Relaxed structures from a DFT study of an adlayer of atomic Ta on N-terminated ε-TaN(10-11)

They can include metastable forms and reference structures, such as a clean host or a free molecule. Learned potentials proposed many of the starting structures, and made any amorphous part.

A slab (N48Ta56), relaxed in rev-vdW-DF2 with the first 56 atoms held:
104
Lattice="10.7408 0 0 0 10.4199 0 0 0 25" pbc="T T F"
N 3.712 1.023 6
N 9.083 3.628 6
N 3.712 6.233 6
N 9.083 8.838 6
Ta 5.541 0 6.553
Ta 0.17 2.605 6.553
Ta 5.541 5.21 6.553
Ta 0.17 7.815 6.553
Ta 2.224 0 6.961
N 7.594 0.559 6.961
Ta 7.594 2.605 6.961
N 2.224 3.164 6.961
Ta 2.224 5.21 6.961
N 7.594 5.769 6.961
Ta 7.594 7.815 6.961
N 2.224 8.374 6.961
Ta 9.648 0 7.369
Ta 4.277 2.605 7.369
Ta 9.648 5.21 7.369
Ta 4.277 7.815 7.369
N 0.735 1.023 7.922
N 6.106 3.628 7.922
N 0.735 6.233 7.922
N 6.106 8.838 7.922
N 5.292 1.023 8.447
N 10.662 3.628 8.447
N 5.292 6.233 8.447
N 10.662 8.838 8.447
Ta 7.12 0 9
Ta 1.75 2.605 9
Ta 7.12 5.21 9
Ta 1.75 7.815 9
Ta 3.803 0 9.408
N 9.174 0.559 9.408
Ta 9.174 2.605 9.408
N 3.803 3.164 9.408
Ta 3.803 5.21 9.408
N 9.174 5.769 9.408
Ta 9.174 7.815 9.408
N 3.803 8.374 9.408
Ta 0.486 0 9.816
Ta 5.857 2.605 9.816
Ta 0.486 5.21 9.816
Ta 5.857 7.815 9.816
N 2.315 1.023 10.369
N 7.685 3.628 10.369
N 2.315 6.233 10.369
N 7.685 8.838 10.369
N 6.872 1.023 10.894
N 1.501 3.628 10.894
N 6.872 6.233 10.894
N 1.501 8.838 10.894
Ta 8.7 0 11.447
Ta 3.33 2.605 11.447
Ta 8.7 5.21 11.447
Ta 3.33 7.815 11.447
N 0.017 0.56 11.836
Ta 0.007 2.604 11.847
N 5.389 8.367 11.848
Ta 5.381 10.413 11.842
N 5.385 3.171 11.865
Ta 5.392 5.213 11.886
N 0.029 5.766 11.877
Ta 0.029 7.809 11.884
Ta 7.46 7.797 12.249
Ta 2.081 10.398 12.243
Ta 7.431 2.62 12.263
Ta 2.086 5.215 12.294
N 3.909 1.024 12.799
N 9.262 3.643 12.791
N 3.895 6.233 12.824
N 9.273 8.845 12.8
N 8.431 1.033 13.268
N 3.081 3.628 13.324
N 8.465 6.215 13.37
N 3.046 8.799 13.374
Ta 10.271 0.026 13.89
Ta 4.925 2.628 13.934
Ta 10.327 5.205 13.942
Ta 4.919 7.809 13.897
N 1.575 0.501 14.199
N 6.969 8.352 14.198
Ta 1.587 2.54 14.276
N 6.957 3.175 14.348
Ta 6.931 5.226 14.324
Ta 6.956 10.39 14.256
N 1.628 5.765 14.389
Ta 1.494 7.812 14.361
Ta 9.031 2.546 14.649
Ta 3.74 5.165 14.742
Ta 9.072 7.859 14.703
Ta 3.658 10.405 14.671
N 5.41 1.03 15.244
N 0.011 3.599 15.271
N 5.48 6.291 15.313
N 0.028 8.954 15.398
Ta 6.705 7.928 16.149
Ta 1.307 0.06 16.198
Ta 6.784 2.144 16.359
Ta 1.418 4.624 16.36
Ta 2.982 2.461 16.626
Ta 8.509 10.412 16.557
Ta 0.08 2.277 16.919
Ta 5.686 10.316 16.981

A slab (N48Ta56), relaxed in rev-vdW-DF2 with the first 56 atoms held:
104
Lattice="10.7408 0 0 0 10.4199 0 0 0 25" pbc="T T F"
N 3.712 1.023 6
N 9.083 3.628 6
N 3.712 6.233 6
N 9.083 8.838 6
Ta 5.541 0 6.553
Ta 0.17 2.605 6.553
Ta 5.541 5.21 6.553
Ta 0.17 7.815 6.553
Ta 2.224 0 6.961
N 7.594 0.559 6.961
Ta 7.594 2.605 6.961
N 2.224 3.164 6.961
Ta 2.224 5.21 6.961
N 7.594 5.769 6.961
Ta 7.594 7.815 6.961
N 2.224 8.374 6.961
Ta 9.648 0 7.369
Ta 4.277 2.605 7.369
Ta 9.648 5.21 7.369
Ta 4.277 7.815 7.369
N 0.735 1.023 7.922
N 6.106 3.628 7.922
N 0.735 6.233 7.922
N 6.106 8.838 7.922
N 5.292 1.023 8.447
N 10.662 3.628 8.447
N 5.292 6.233 8.447
N 10.662 8.838 8.447
Ta 7.12 0 9
Ta 1.75 2.605 9
Ta 7.12 5.21 9
Ta 1.75 7.815 9
Ta 3.803 0 9.408
N 9.174 0.559 9.408
Ta 9.174 2.605 9.408
N 3.803 3.164 9.408
Ta 3.803 5.21 9.408
N 9.174 5.769 9.408
Ta 9.174 7.815 9.408
N 3.803 8.374 9.408
Ta 0.486 0 9.816
Ta 5.857 2.605 9.816
Ta 0.486 5.21 9.816
Ta 5.857 7.815 9.816
N 2.315 1.023 10.369
N 7.685 3.628 10.369
N 2.315 6.233 10.369
N 7.685 8.838 10.369
N 6.872 1.023 10.894
N 1.501 3.628 10.894
N 6.872 6.233 10.894
N 1.501 8.838 10.894
Ta 8.7 0 11.447
Ta 3.33 2.605 11.447
Ta 8.7 5.21 11.447
Ta 3.33 7.815 11.447
N 0.029 5.783 11.813
Ta 0.015 7.819 11.847
N 5.379 8.376 11.844
N 0.018 0.573 11.866
Ta 0.031 2.606 11.895
N 5.395 3.156 11.888
Ta 5.393 5.199 11.871
Ta 5.386 10.417 11.872
Ta 7.441 7.799 12.226
Ta 2.059 0.018 12.279
Ta 7.446 2.6 12.281
Ta 2.099 5.192 12.259
N 3.893 1.027 12.812
N 9.265 3.623 12.821
N 3.919 6.235 12.813
N 9.268 8.853 12.773
N 8.402 6.187 13.27
N 3.034 8.833 13.28
N 8.438 1.025 13.354
N 3.088 3.593 13.403
Ta 10.326 5.202 13.835
Ta 10.272 0.043 13.937
Ta 4.902 7.832 13.909
Ta 4.998 2.544 13.979
N 1.628 5.776 14.227
N 6.957 8.297 14.216
N 7.007 3.142 14.336
Ta 1.551 7.829 14.325
Ta 6.993 10.341 14.347
N 1.567 0.611 14.394
Ta 1.515 2.685 14.407
Ta 6.992 5.175 14.42
Ta 9.055 7.745 14.624
Ta 9.061 2.723 14.711
Ta 3.739 5.226 14.699
Ta 3.638 10.349 14.679
N 5.385 0.907 15.32
N 5.44 6.295 15.338
N 10.691 8.904 15.319
N 10.733 3.756 15.499
Ta 1.318 5.362 16.183
Ta 6.769 7.739 16.24
Ta 9.328 5.482 16.35
Ta 1.304 10.046 16.382
Ta 3.36 8.224 16.521
Ta 8.815 9.697 16.562
Ta 5.644 10.077 16.88
Ta 0.073 7.693 17.034

A slab (N48Ta58), relaxed in rev-vdW-DF2 with the first 56 atoms held:
106
Lattice="10.7408 0 0 0 10.4199 0 0 0 25" pbc="T T F"
N 3.712 1.023 6
N 9.083 3.628 6
N 3.712 6.233 6
N 9.083 8.838 6
Ta 5.541 0 6.553
Ta 0.17 2.605 6.553
Ta 5.541 5.21 6.553
Ta 0.17 7.815 6.553
Ta 2.224 0 6.961
N 7.594 0.559 6.961
Ta 7.594 2.605 6.961
N 2.224 3.164 6.961
Ta 2.224 5.21 6.961
N 7.594 5.769 6.961
Ta 7.594 7.815 6.961
N 2.224 8.374 6.961
Ta 9.648 0 7.369
Ta 4.277 2.605 7.369
Ta 9.648 5.21 7.369
Ta 4.277 7.815 7.369
N 0.735 1.023 7.922
N 6.106 3.628 7.922
N 0.735 6.233 7.922
N 6.106 8.838 7.922
N 5.292 1.023 8.447
N 10.662 3.628 8.447
N 5.292 6.233 8.447
N 10.662 8.838 8.447
Ta 7.12 0 9
Ta 1.75 2.605 9
Ta 7.12 5.21 9
Ta 1.75 7.815 9
Ta 3.803 0 9.408
N 9.174 0.559 9.408
Ta 9.174 2.605 9.408
N 3.803 3.164 9.408
Ta 3.803 5.21 9.408
N 9.174 5.769 9.408
Ta 9.174 7.815 9.408
N 3.803 8.374 9.408
Ta 0.486 0 9.816
Ta 5.857 2.605 9.816
Ta 0.486 5.21 9.816
Ta 5.857 7.815 9.816
N 2.315 1.023 10.369
N 7.685 3.628 10.369
N 2.315 6.233 10.369
N 7.685 8.838 10.369
N 6.872 1.023 10.894
N 1.501 3.628 10.894
N 6.872 6.233 10.894
N 1.501 8.838 10.894
Ta 8.7 0 11.447
Ta 3.33 2.605 11.447
Ta 8.7 5.21 11.447
Ta 3.33 7.815 11.447
N 0.029 0.568 11.831
N 5.386 3.163 11.849
Ta 0.019 2.603 11.852
Ta 5.381 5.207 11.864
N 0.02 5.775 11.855
Ta 0.032 7.814 11.884
N 5.386 8.374 11.883
Ta 5.394 10.416 11.883
Ta 7.454 2.588 12.239
Ta 2.068 5.223 12.273
Ta 7.43 7.81 12.26
Ta 2.089 10.4 12.281
N 3.914 1.03 12.834
N 9.276 3.63 12.785
N 3.895 6.245 12.805
N 9.253 8.856 12.753
N 8.419 0.975 13.3
N 3.07 3.64 13.294
N 8.443 6.216 13.296
N 3.076 8.81 13.414
Ta 4.923 2.639 13.924
Ta 10.279 5.214 13.91
Ta 10.307 10.361 13.873
Ta 4.939 7.796 13.967
N 6.986 3.084 14.234
N 1.597 0.539 14.271
Ta 1.599 2.604 14.323
Ta 6.982 5.128 14.301
N 1.585 5.769 14.337
N 6.947 8.327 14.341
Ta 1.515 7.825 14.425
Ta 6.987 10.383 14.43
Ta 9.03 7.815 14.619
Ta 3.739 0.048 14.72
Ta 9.06 2.524 14.671
Ta 3.663 5.164 14.694
N 0 3.647 15.263
N 5.457 1.1 15.355
N 5.439 6.213 15.361
N 0.01 8.904 15.503
Ta 6.755 2.507 16.233
Ta 1.33 0.267 16.282
Ta 1.204 5.004 16.316
Ta 9.286 0.201 16.401
Ta 7.02 7.259 16.352
Ta 3.118 2.895 16.619
Ta 8.594 5.085 16.614
Ta 5.531 4.789 16.91
Ta 10.225 7.424 16.917
Ta 0.094 2.57 17.047

A slab (N48Ta58), relaxed in rev-vdW-DF2 with the first 56 atoms held:
106
Lattice="10.7408 0 0 0 10.4199 0 0 0 25" pbc="T T F"
N 3.712 1.023 6
N 9.083 3.628 6
N 3.712 6.233 6
N 9.083 8.838 6
Ta 5.541 0 6.553
Ta 0.17 2.605 6.553
Ta 5.541 5.21 6.553
Ta 0.17 7.815 6.553
Ta 2.224 0 6.961
N 7.594 0.559 6.961
Ta 7.594 2.605 6.961
N 2.224 3.164 6.961
Ta 2.224 5.21 6.961
N 7.594 5.769 6.961
Ta 7.594 7.815 6.961
N 2.224 8.374 6.961
Ta 9.648 0 7.369
Ta 4.277 2.605 7.369
Ta 9.648 5.21 7.369
Ta 4.277 7.815 7.369
N 0.735 1.023 7.922
N 6.106 3.628 7.922
N 0.735 6.233 7.922
N 6.106 8.838 7.922
N 5.292 1.023 8.447
N 10.662 3.628 8.447
N 5.292 6.233 8.447
N 10.662 8.838 8.447
Ta 7.12 0 9
Ta 1.75 2.605 9
Ta 7.12 5.21 9
Ta 1.75 7.815 9
Ta 3.803 0 9.408
N 9.174 0.559 9.408
Ta 9.174 2.605 9.408
N 3.803 3.164 9.408
Ta 3.803 5.21 9.408
N 9.174 5.769 9.408
Ta 9.174 7.815 9.408
N 3.803 8.374 9.408
Ta 0.486 0 9.816
Ta 5.857 2.605 9.816
Ta 0.486 5.21 9.816
Ta 5.857 7.815 9.816
N 2.315 1.023 10.369
N 7.685 3.628 10.369
N 2.315 6.233 10.369
N 7.685 8.838 10.369
N 6.872 1.023 10.894
N 1.501 3.628 10.894
N 6.872 6.233 10.894
N 1.501 8.838 10.894
Ta 8.7 0 11.447
Ta 3.33 2.605 11.447
Ta 8.7 5.21 11.447
Ta 3.33 7.815 11.447
N 0.018 0.561 11.838
N 0 5.78 11.824
Ta 5.4 -0.001 11.886
Ta 0.012 2.599 11.866
N 5.396 3.178 11.865
Ta 5.396 5.215 11.873
Ta 0.012 7.815 11.869
N 5.402 8.38 11.86
Ta 2.053 5.198 12.223
Ta 7.444 2.606 12.273
Ta 7.452 7.809 12.291
Ta 2.086 10.406 12.263
N 3.915 1.033 12.83
N 9.258 3.626 12.792
N 3.894 6.258 12.757
N 9.268 8.83 12.82
N 8.432 0.998 13.326
N 3.05 3.602 13.289
N 3.101 8.826 13.326
N 8.401 6.206 13.37
Ta 4.917 2.645 13.943
Ta 10.276 5.175 13.888
Ta 10.314 10.371 13.896
Ta 4.971 7.802 13.962
N 1.536 5.715 14.211
N 1.609 0.508 14.267
Ta 1.571 2.58 14.343
N 6.976 3.184 14.297
Ta 1.613 7.771 14.326
N 6.987 8.366 14.325
Ta 6.966 10.386 14.381
Ta 6.892 5.247 14.508
Ta 3.613 5.202 14.577
Ta 9.05 2.559 14.741
Ta 3.738 10.411 14.694
Ta 9.018 7.772 14.775
N 5.436 1.057 15.377
N 10.735 3.691 15.399
N 0.039 8.841 15.38
N 5.204 6.346 15.503
Ta 1.381 0.017 16.293
Ta 6.586 2.509 16.25
Ta 1.473 5.122 16.27
Ta 9.389 0.423 16.44
Ta 9.412 5.552 16.425
Ta 3.337 7.362 16.421
Ta 3.14 2.482 16.592
Ta 4.971 4.633 16.785
Ta 0.393 7.674 17.018
Ta 0.276 2.514 17.068

A slab (N48Ta58), relaxed in rev-vdW-DF2 with the first 56 atoms held:
106
Lattice="10.7408 0 0 0 10.4199 0 0 0 25" pbc="T T F"
N 3.712 1.023 6
N 9.083 3.628 6
N 3.712 6.233 6
N 9.083 8.838 6
Ta 5.541 0 6.553
Ta 0.17 2.605 6.553
Ta 5.541 5.21 6.553
Ta 0.17 7.815 6.553
Ta 2.224 0 6.961
N 7.594 0.559 6.961
Ta 7.594 2.605 6.961
N 2.224 3.164 6.961
Ta 2.224 5.21 6.961
N 7.594 5.769 6.961
Ta 7.594 7.815 6.961
N 2.224 8.374 6.961
Ta 9.648 0 7.369
Ta 4.277 2.605 7.369
Ta 9.648 5.21 7.369
Ta 4.277 7.815 7.369
N 0.735 1.023 7.922
N 6.106 3.628 7.922
N 0.735 6.233 7.922
N 6.106 8.838 7.922
N 5.292 1.023 8.447
N 10.662 3.628 8.447
N 5.292 6.233 8.447
N 10.662 8.838 8.447
Ta 7.12 0 9
Ta 1.75 2.605 9
Ta 7.12 5.21 9
Ta 1.75 7.815 9
Ta 3.803 0 9.408
N 9.174 0.559 9.408
Ta 9.174 2.605 9.408
N 3.803 3.164 9.408
Ta 3.803 5.21 9.408
N 9.174 5.769 9.408
Ta 9.174 7.815 9.408
N 3.803 8.374 9.408
Ta 0.486 0 9.816
Ta 5.857 2.605 9.816
Ta 0.486 5.21 9.816
Ta 5.857 7.815 9.816
N 2.315 1.023 10.369
N 7.685 3.628 10.369
N 2.315 6.233 10.369
N 7.685 8.838 10.369
N 6.872 1.023 10.894
N 1.501 3.628 10.894
N 6.872 6.233 10.894
N 1.501 8.838 10.894
Ta 8.7 0 11.447
Ta 3.33 2.605 11.447
Ta 8.7 5.21 11.447
Ta 3.33 7.815 11.447
N 0.019 0.556 11.835
N 5.391 8.383 11.825
Ta 5.384 0.002 11.856
Ta 0.017 2.6 11.858
N 5.39 3.176 11.868
Ta 5.393 5.216 11.895
N 0.027 5.769 11.875
Ta 0.023 7.808 11.867
Ta 7.438 2.625 12.268
Ta 2.086 5.202 12.28
Ta 7.452 7.795 12.254
Ta 2.086 10.406 12.251
N 3.908 1.031 12.815
N 9.269 3.638 12.791
N 3.888 6.243 12.81
N 9.268 8.827 12.802
N 8.447 1.038 13.272
N 3.09 3.618 13.337
N 3.038 8.819 13.316
N 8.436 6.191 13.383
Ta 4.928 2.621 13.937
Ta 10.329 5.188 13.936
Ta 4.904 7.828 13.862
Ta 10.265 10.417 13.875
N 6.955 8.356 14.22
N 1.602 0.485 14.253
Ta 1.603 2.537 14.309
N 6.965 3.212 14.336
N 1.613 5.734 14.324
Ta 6.987 10.405 14.271
Ta 6.877 5.27 14.395
Ta 1.607 7.775 14.437
Ta 9.05 2.566 14.673
Ta 3.71 5.222 14.748
Ta 9.079 7.804 14.684
Ta 3.674 10.403 14.748
N 5.474 1.046 15.253
N 0.04 3.608 15.314
N 0.004 8.852 15.307
N 5.365 6.37 15.519
Ta 6.71 7.948 16.183
Ta 1.162 10.351 16.205
Ta 6.788 2.273 16.335
Ta 1.471 4.76 16.303
Ta 3.843 7.929 16.41
Ta 8.573 0.185 16.579
Ta 3.089 2.458 16.688
Ta 0.179 2.33 16.967
Ta 5.724 10.378 17.047
Ta 3.248 10.332 17.707

A slab (N48Ta60), relaxed in rev-vdW-DF2 with the first 56 atoms held:
108
Lattice="10.7408 0 0 0 10.4199 0 0 0 25" pbc="T T F"
N 3.712 1.023 6
N 9.083 3.628 6
N 3.712 6.233 6
N 9.083 8.838 6
Ta 5.541 0 6.553
Ta 0.17 2.605 6.553
Ta 5.541 5.21 6.553
Ta 0.17 7.815 6.553
Ta 2.224 0 6.961
N 7.594 0.559 6.961
Ta 7.594 2.605 6.961
N 2.224 3.164 6.961
Ta 2.224 5.21 6.961
N 7.594 5.769 6.961
Ta 7.594 7.815 6.961
N 2.224 8.374 6.961
Ta 9.648 0 7.369
Ta 4.277 2.605 7.369
Ta 9.648 5.21 7.369
Ta 4.277 7.815 7.369
N 0.735 1.023 7.922
N 6.106 3.628 7.922
N 0.735 6.233 7.922
N 6.106 8.838 7.922
N 5.292 1.023 8.447
N 10.662 3.628 8.447
N 5.292 6.233 8.447
N 10.662 8.838 8.447
Ta 7.12 0 9
Ta 1.75 2.605 9
Ta 7.12 5.21 9
Ta 1.75 7.815 9
Ta 3.803 0 9.408
N 9.174 0.559 9.408
Ta 9.174 2.605 9.408
N 3.803 3.164 9.408
Ta 3.803 5.21 9.408
N 9.174 5.769 9.408
Ta 9.174 7.815 9.408
N 3.803 8.374 9.408
Ta 0.486 0 9.816
Ta 5.857 2.605 9.816
Ta 0.486 5.21 9.816
Ta 5.857 7.815 9.816
N 2.315 1.023 10.369
N 7.685 3.628 10.369
N 2.315 6.233 10.369
N 7.685 8.838 10.369
N 6.872 1.023 10.894
N 1.501 3.628 10.894
N 6.872 6.233 10.894
N 1.501 8.838 10.894
Ta 8.7 0 11.447
Ta 3.33 2.605 11.447
Ta 8.7 5.21 11.447
Ta 3.33 7.815 11.447
N 5.381 3.17 11.839
N 5.381 8.38 11.838
N 0.026 0.567 11.857
Ta 0.031 2.603 11.874
Ta 5.385 5.208 11.876
N 0.026 5.777 11.857
Ta 0.031 7.813 11.874
Ta 5.385 10.418 11.876
Ta 7.437 2.596 12.244
Ta 7.437 7.806 12.244
Ta 2.078 5.197 12.285
Ta 2.078 10.407 12.285
N 3.891 1.014 12.813
N 9.278 3.655 12.77
N 3.891 6.224 12.813
N 9.279 8.865 12.769
N 8.446 1.016 13.311
N 3.06 3.59 13.34
N 8.446 6.226 13.312
N 3.06 8.8 13.34
Ta 10.285 -0.001 13.931
Ta 4.921 2.56 13.911
Ta 10.285 5.209 13.931
Ta 4.921 7.77 13.91
N 1.603 0.492 14.335
N 6.941 3.129 14.254
N 1.603 5.702 14.335
N 6.941 8.339 14.254
Ta 1.593 2.548 14.425
Ta 6.96 5.19 14.352
Ta 1.594 7.758 14.427
Ta 6.96 10.4 14.351
Ta 9.035 2.627 14.63
Ta 9.036 7.838 14.63
Ta 3.682 5.14 14.769
Ta 3.682 10.349 14.77
N 5.386 1.079 15.428
N 0.036 3.642 15.359
N 5.386 6.291 15.428
N 0.036 8.852 15.36
Ta 6.84 2.582 16.306
Ta 1.206 5.056 16.317
Ta 6.841 7.792 16.306
Ta 1.205 10.269 16.317
Ta 3.976 2.997 16.459
Ta 3.978 8.203 16.458
Ta 8.647 5.114 16.571
Ta 8.648 10.325 16.57
Ta 10.379 2.118 16.89
Ta 10.379 7.325 16.889
Ta 5.711 5.098 17.067
Ta 5.712 10.306 17.067

A slab (N48Ta60), relaxed in rev-vdW-DF2 with the first 56 atoms held:
108
Lattice="10.7408 0 0 0 10.4199 0 0 0 25" pbc="T T F"
N 3.712 1.023 6
N 9.083 3.628 6
N 3.712 6.233 6
N 9.083 8.838 6
Ta 5.541 0 6.553
Ta 0.17 2.605 6.553
Ta 5.541 5.21 6.553
Ta 0.17 7.815 6.553
Ta 2.224 0 6.961
N 7.594 0.559 6.961
Ta 7.594 2.605 6.961
N 2.224 3.164 6.961
Ta 2.224 5.21 6.961
N 7.594 5.769 6.961
Ta 7.594 7.815 6.961
N 2.224 8.374 6.961
Ta 9.648 0 7.369
Ta 4.277 2.605 7.369
Ta 9.648 5.21 7.369
Ta 4.277 7.815 7.369
N 0.735 1.023 7.922
N 6.106 3.628 7.922
N 0.735 6.233 7.922
N 6.106 8.838 7.922
N 5.292 1.023 8.447
N 10.662 3.628 8.447
N 5.292 6.233 8.447
N 10.662 8.838 8.447
Ta 7.12 0 9
Ta 1.75 2.605 9
Ta 7.12 5.21 9
Ta 1.75 7.815 9
Ta 3.803 0 9.408
N 9.174 0.559 9.408
Ta 9.174 2.605 9.408
N 3.803 3.164 9.408
Ta 3.803 5.21 9.408
N 9.174 5.769 9.408
Ta 9.174 7.815 9.408
N 3.803 8.374 9.408
Ta 0.486 0 9.816
Ta 5.857 2.605 9.816
Ta 0.486 5.21 9.816
Ta 5.857 7.815 9.816
N 2.315 1.023 10.369
N 7.685 3.628 10.369
N 2.315 6.233 10.369
N 7.685 8.838 10.369
N 6.872 1.023 10.894
N 1.501 3.628 10.894
N 6.872 6.233 10.894
N 1.501 8.838 10.894
Ta 8.7 0 11.447
Ta 3.33 2.605 11.447
Ta 8.7 5.21 11.447
Ta 3.33 7.815 11.447
N 0.018 0.571 11.837
N 0.025 5.77 11.84
Ta 0.013 2.614 11.869
N 5.391 3.17 11.872
Ta 5.396 5.212 11.894
Ta 0.023 7.806 11.856
N 5.381 8.376 11.857
Ta 5.379 10.418 11.861
Ta 7.443 7.796 12.239
Ta 2.07 0.002 12.259
Ta 7.442 2.603 12.284
Ta 2.091 5.2 12.277
N 3.895 1.03 12.822
N 9.262 3.62 12.835
N 3.916 6.251 12.841
N 9.258 8.832 12.761
N 8.449 1.021 13.294
N 3.103 3.636 13.344
N 8.424 6.189 13.29
N 3.061 8.856 13.332
Ta 4.93 2.599 13.941
Ta 10.309 5.173 13.891
Ta 4.918 7.858 13.945
Ta 10.248 10.409 13.855
N 1.535 0.586 14.247
N 6.972 8.295 14.242
Ta 1.576 2.639 14.35
N 1.619 5.754 14.287
Ta 6.992 10.347 14.286
N 6.973 3.115 14.373
Ta 6.998 5.184 14.418
Ta 1.593 7.819 14.354
Ta 3.756 5.236 14.739
Ta 9.046 7.757 14.657
Ta 3.58 0.025 14.77
Ta 9.049 2.53 14.758
N 5.433 0.966 15.205
N 10.713 8.867 15.253
N 10.736 3.71 15.422
N 5.474 6.303 15.355
Ta 1.048 0.09 16.242
Ta 6.793 7.64 16.244
Ta 6.682 2.158 16.349
Ta 1.337 5.365 16.328
Ta 9.291 5.638 16.437
Ta 8.488 0.11 16.613
Ta 3.179 2.59 16.64
Ta 3.015 8.208 16.743
Ta 5.55 10.113 16.906
Ta 0.123 7.838 17.045
Ta 0.544 2.712 17.116
Ta 3.076 0.197 17.855

A slab (N48Ta60), relaxed in rev-vdW-DF2 with the first 56 atoms held:
108
Lattice="10.7408 0 0 0 10.4199 0 0 0 25" pbc="T T F"
N 3.712 1.023 6
N 9.083 3.628 6
N 3.712 6.233 6
N 9.083 8.838 6
Ta 5.541 0 6.553
Ta 0.17 2.605 6.553
Ta 5.541 5.21 6.553
Ta 0.17 7.815 6.553
Ta 2.224 0 6.961
N 7.594 0.559 6.961
Ta 7.594 2.605 6.961
N 2.224 3.164 6.961
Ta 2.224 5.21 6.961
N 7.594 5.769 6.961
Ta 7.594 7.815 6.961
N 2.224 8.374 6.961
Ta 9.648 0 7.369
Ta 4.277 2.605 7.369
Ta 9.648 5.21 7.369
Ta 4.277 7.815 7.369
N 0.735 1.023 7.922
N 6.106 3.628 7.922
N 0.735 6.233 7.922
N 6.106 8.838 7.922
N 5.292 1.023 8.447
N 10.662 3.628 8.447
N 5.292 6.233 8.447
N 10.662 8.838 8.447
Ta 7.12 0 9
Ta 1.75 2.605 9
Ta 7.12 5.21 9
Ta 1.75 7.815 9
Ta 3.803 0 9.408
N 9.174 0.559 9.408
Ta 9.174 2.605 9.408
N 3.803 3.164 9.408
Ta 3.803 5.21 9.408
N 9.174 5.769 9.408
Ta 9.174 7.815 9.408
N 3.803 8.374 9.408
Ta 0.486 0 9.816
Ta 5.857 2.605 9.816
Ta 0.486 5.21 9.816
Ta 5.857 7.815 9.816
N 2.315 1.023 10.369
N 7.685 3.628 10.369
N 2.315 6.233 10.369
N 7.685 8.838 10.369
N 6.872 1.023 10.894
N 1.501 3.628 10.894
N 6.872 6.233 10.894
N 1.501 8.838 10.894
Ta 8.7 0 11.447
Ta 3.33 2.605 11.447
Ta 8.7 5.21 11.447
Ta 3.33 7.815 11.447
N 0.011 0.565 11.838
N 0.011 5.775 11.838
Ta 0.015 2.603 11.876
N 5.396 3.172 11.857
Ta 5.401 5.208 11.874
Ta 0.015 7.813 11.876
N 5.396 8.382 11.857
Ta 5.401 10.418 11.874
Ta 2.067 5.201 12.244
Ta 2.067 10.411 12.244
Ta 7.449 2.592 12.285
Ta 7.449 7.802 12.285
N 3.908 1.05 12.77
N 9.262 3.619 12.813
N 3.908 6.26 12.77
N 9.262 8.829 12.812
N 8.431 0.985 13.34
N 3.076 3.621 13.312
N 8.431 6.195 13.34
N 3.076 8.831 13.312
Ta 4.914 2.604 13.932
Ta 10.291 5.166 13.91
Ta 4.914 7.814 13.932
Ta 10.291 10.376 13.91
N 1.569 0.525 14.254
N 6.974 3.097 14.335
N 1.569 5.735 14.254
N 6.974 8.307 14.335
Ta 1.589 2.586 14.351
Ta 6.965 5.153 14.426
Ta 1.589 7.795 14.351
Ta 6.965 10.363 14.426
Ta 3.665 0.023 14.63
Ta 3.665 5.233 14.63
Ta 9.052 2.535 14.769
Ta 9.053 7.745 14.769
N 5.406 1.036 15.36
N 0.015 3.686 15.428
N 5.406 6.246 15.36
N 0.015 8.896 15.428
Ta 6.576 2.451 16.317
Ta 1.468 5.187 16.307
Ta 6.576 7.66 16.317
Ta 1.468 10.398 16.307
Ta 9.344 0.389 16.459
Ta 9.344 5.6 16.459
Ta 3.273 2.511 16.571
Ta 3.273 7.721 16.571
Ta 5.009 4.72 16.889
Ta 5.009 9.93 16.889
Ta 0.336 2.492 17.066
Ta 0.336 7.702 17.066
